Relaxed surfaces of Th2Pt2In (P4/mbm)

Miller indices refer to the conventional cell with roughly a = 7.8 Å, c = 3.9 Å. A slab's termination, or an adsorbate's site, needn't be the most stable one. Unless it was free, the lattice is the bulk crystal's, which may come from another functional.

A (201) slab with H added as an adsorbate (HIn6Pt12Th12), relaxed in r2SCAN with the first 16 atoms held:
31
Lattice="7.9368 0 0 0 11.0286 0 0 0 22.5677" pbc="T T F"
Pt 6.747 0.523 6.853
Pt 5.159 6.038 6.853
Th 5.282 3.022 6.976
Th 6.623 8.536 6.976
In 0.031 5.299 7.29
In 3.937 10.814 7.29
Th 1.369 2.046 7.744
Th 2.599 7.561 7.744
Pt 2.897 4.494 7.935
Pt 1.071 10.008 7.935
Pt 6.911 3.184 9.291
Pt 4.994 8.699 9.291
Th 6.562 0.158 9.647
Th 5.343 5.672 9.647
In 3.968 2.461 10.034
In 0 7.975 10.034
Th 1.392 4.773 10.424
Th 2.586 10.262 10.429
Pt 1.058 1.765 10.737
Pt 2.922 7.251 10.773
Pt 6.856 5.872 12.094
Pt 5.079 0.4 12.159
Th 6.569 2.861 12.329
Th 5.384 8.383 12.36
In 3.993 5.134 12.764
In 7.932 10.722 12.783
Th 2.668 1.892 13.073
Th 1.237 7.439 13.121
Pt 1.2 4.394 13.212
Pt 2.763 9.916 13.197
H 7.274 8.613 13.662

A (201) slab with H added as an adsorbate (HIn6Pt12Th12), relaxed in r2SCAN with the first 16 atoms held:
31
Lattice="7.9368 0 0 0 11.0286 0 0 0 22.5677" pbc="T T F"
Pt 6.747 0.523 6.853
Pt 5.159 6.038 6.853
Th 5.282 3.022 6.976
Th 6.623 8.536 6.976
In 0.031 5.299 7.29
In 3.937 10.814 7.29
Th 1.369 2.046 7.744
Th 2.599 7.561 7.744
Pt 2.897 4.494 7.935
Pt 1.071 10.008 7.935
Pt 6.911 3.184 9.291
Pt 4.994 8.699 9.291
Th 6.562 0.158 9.647
Th 5.343 5.672 9.647
In 3.968 2.461 10.034
In 0 7.975 10.034
Th 1.379 4.755 10.411
Th 2.587 10.287 10.424
Pt 1.01 1.736 10.763
Pt 2.942 7.249 10.765
Pt 5.019 0.405 12.117
Pt 6.85 5.924 12.117
Th 6.571 2.851 12.32
Th 5.311 8.358 12.366
In 0.013 10.619 12.746
In 3.994 5.092 12.752
Th 2.638 1.864 13.077
Th 1.352 7.373 13.105
Pt 1.186 4.403 13.201
Pt 2.787 9.929 13.275
H 3.472 8.443 14.066

A (201) slab with CH3 added as an adsorbate (CH3In6Pt12Th12), relaxed in r2SCAN with the first 16 atoms held:
34
Lattice="7.9368 0 0 0 11.0286 0 0 0 22.5677" pbc="T T F"
Pt 6.747 0.523 6.853
Pt 5.159 6.038 6.853
Th 5.282 3.022 6.976
Th 6.623 8.536 6.976
In 0.031 5.299 7.29
In 3.937 10.814 7.29
Th 1.369 2.046 7.744
Th 2.599 7.561 7.744
Pt 2.897 4.494 7.935
Pt 1.071 10.008 7.935
Pt 6.911 3.184 9.291
Pt 4.994 8.699 9.291
Th 6.562 0.158 9.647
Th 5.343 5.672 9.647
In 3.968 2.461 10.034
In 0 7.975 10.034
Th 1.401 4.779 10.413
Th 2.613 10.253 10.426
Pt 1.057 1.755 10.742
Pt 2.929 7.26 10.8
Pt 6.866 5.848 12.043
Pt 5.076 0.377 12.157
Th 6.57 2.851 12.325
Th 5.409 8.363 12.43
In 0.036 10.757 12.714
In 3.978 5.128 12.758
Th 2.685 1.882 13.073
Pt 1.191 4.37 13.199
Th 1.182 7.431 13.16
Pt 2.774 9.878 13.196
C 7.068 8.24 14.636
H 6.198 8.815 15.003
H 6.963 7.237 15.09
H 7.901 8.754 15.153
